Relaxed crystal structures

ErFeC2 (Amm2), relaxed in r2SCAN:
{"group": "Amm2", "cell": {"a": 3.592, "b": 4.502, "c": 5.906}, "sites": [["Er", "2a", 0, 0, 0], ["Fe", "2b", 0.5, 0, 0.4081], ["C", "4e", 0.5, 0.1576, 0.7143]]}

SmFeC2 (Amm2), relaxed in r2SCAN:
{"group": "Amm2", "cell": {"a": 3.882, "b": 4.542, "c": 5.942}, "sites": [["Sm", "2a", 0, 0, 0], ["Fe", "2b", 0.5, 0, 0.407], ["C", "4e", 0.5, 0.155, 0.7165]]}

ScFeC2 (P4/nmm), relaxed in r2SCAN:
{"group": "P4/nmm", "origin": 2, "cell": {"a": 3.328, "c": 7.491}, "sites": [["Sc", "2c", 0.25, 0.25, 0.6516], ["Fe", "2a", 0.75, 0.25, 0], ["C", "2c", 0.25, 0.25, 0.1734], ["C", "2c", 0.25, 0.25, 0.3579]]}

ScFeC2 (P4/nmm), no spin, relaxed in r2SCAN:
{"group": "P4/nmm", "origin": 2, "cell": {"a": 3.315, "c": 7.311}, "sites": [["Sc", "2c", 0.25, 0.25, 0.6522], ["Fe", "2a", 0.75, 0.25, 0], ["C", "2c", 0.25, 0.25, 0.1556], ["C", "2c", 0.25, 0.25, 0.3498]]}

SmMnC2 (Amm2), relaxed in r2SCAN:
{"group": "Amm2", "cell": {"a": 3.757, "b": 4.659, "c": 6.141}, "sites": [["Sm", "2a", 0, 0, 0], ["Mn", "2b", 0.5, 0, 0.4035], ["C", "4e", 0.5, 0.1514, 0.7132]]}

ErMnC2 (Amm2), relaxed in r2SCAN:
{"group": "Amm2", "cell": {"a": 3.536, "b": 4.614, "c": 6.053}, "sites": [["Er", "2a", 0, 0, 0], ["Mn", "2b", 0.5, 0, 0.4036], ["C", "4e", 0.5, 0.1532, 0.7137]]}

TbMnC2 (Amm2), relaxed in r2SCAN:
{"group": "Amm2", "cell": {"a": 3.635, "b": 4.636, "c": 6.093}, "sites": [["Tb", "2a", 0, 0, 0], ["Mn", "2b", 0.5, 0, 0.4035], ["C", "4e", 0.5, 0.1524, 0.7134]]}

DyMnC2 (Amm2), relaxed in r2SCAN:
{"group": "Amm2", "cell": {"a": 3.599, "b": 4.629, "c": 6.078}, "sites": [["Dy", "2a", 0, 0, 0], ["Mn", "2b", 0.5, 0, 0.4035], ["C", "4e", 0.5, 0.1527, 0.7135]]}

HoMnC2 (Amm2), relaxed in r2SCAN:
{"group": "Amm2", "cell": {"a": 3.566, "b": 4.622, "c": 6.065}, "sites": [["Ho", "2a", 0, 0, 0], ["Mn", "2b", 0.5, 0, 0.4036], ["C", "4e", 0.5, 0.153, 0.7136]]}

ThMnC2 (Amm2), relaxed in r2SCAN:
{"group": "Amm2", "cell": {"a": 3.932, "b": 4.669, "c": 6.1}, "sites": [["Th", "2a", 0, 0, 0], ["Mn", "2b", 0.5, 0, 0.416], ["C", "4e", 0.5, 0.1562, 0.7238]]}

SmCrC2 (Amm2), relaxed in r2SCAN:
{"group": "Amm2", "cell": {"a": 3.697, "b": 4.741, "c": 6.178}, "sites": [["Sm", "2a", 0, 0, 0], ["Cr", "2b", 0.5, 0, 0.4093], ["C", "4e", 0.5, 0.1526, 0.7178]]}

ScMnC2 (P4/nmm), relaxed in r2SCAN:
{"group": "P4/nmm", "origin": 2, "cell": {"a": 3.395, "c": 7.409}, "sites": [["Sc", "2c", 0.25, 0.25, 0.6457], ["Mn", "2a", 0.75, 0.25, 0], ["C", "2c", 0.25, 0.25, 0.1596], ["C", "2c", 0.25, 0.25, 0.3505]]}

LaCrC2 (Amm2), relaxed in r2SCAN:
{"group": "Amm2", "cell": {"a": 4.034, "b": 4.741, "c": 6.182}, "sites": [["La", "2a", 0, 0, 0], ["Cr", "2b", 0.5, 0, 0.4089], ["C", "4e", 0.5, 0.1509, 0.7231]]}
